Relaxed crystal structures

Y4O (C2/c), relaxed in r2SCAN:
{"group": "C2/c", "cell": {"a": 11.748, "b": 5.285, "c": 10.483, "beta": 116.47}, "sites": [["Y", "8f", 0.1199, 0.0177, 0.189], ["Y", "8f", 0.1212, 0.4968, 0.4315], ["O", "4e", 0, 0.2577, 0.25]]}
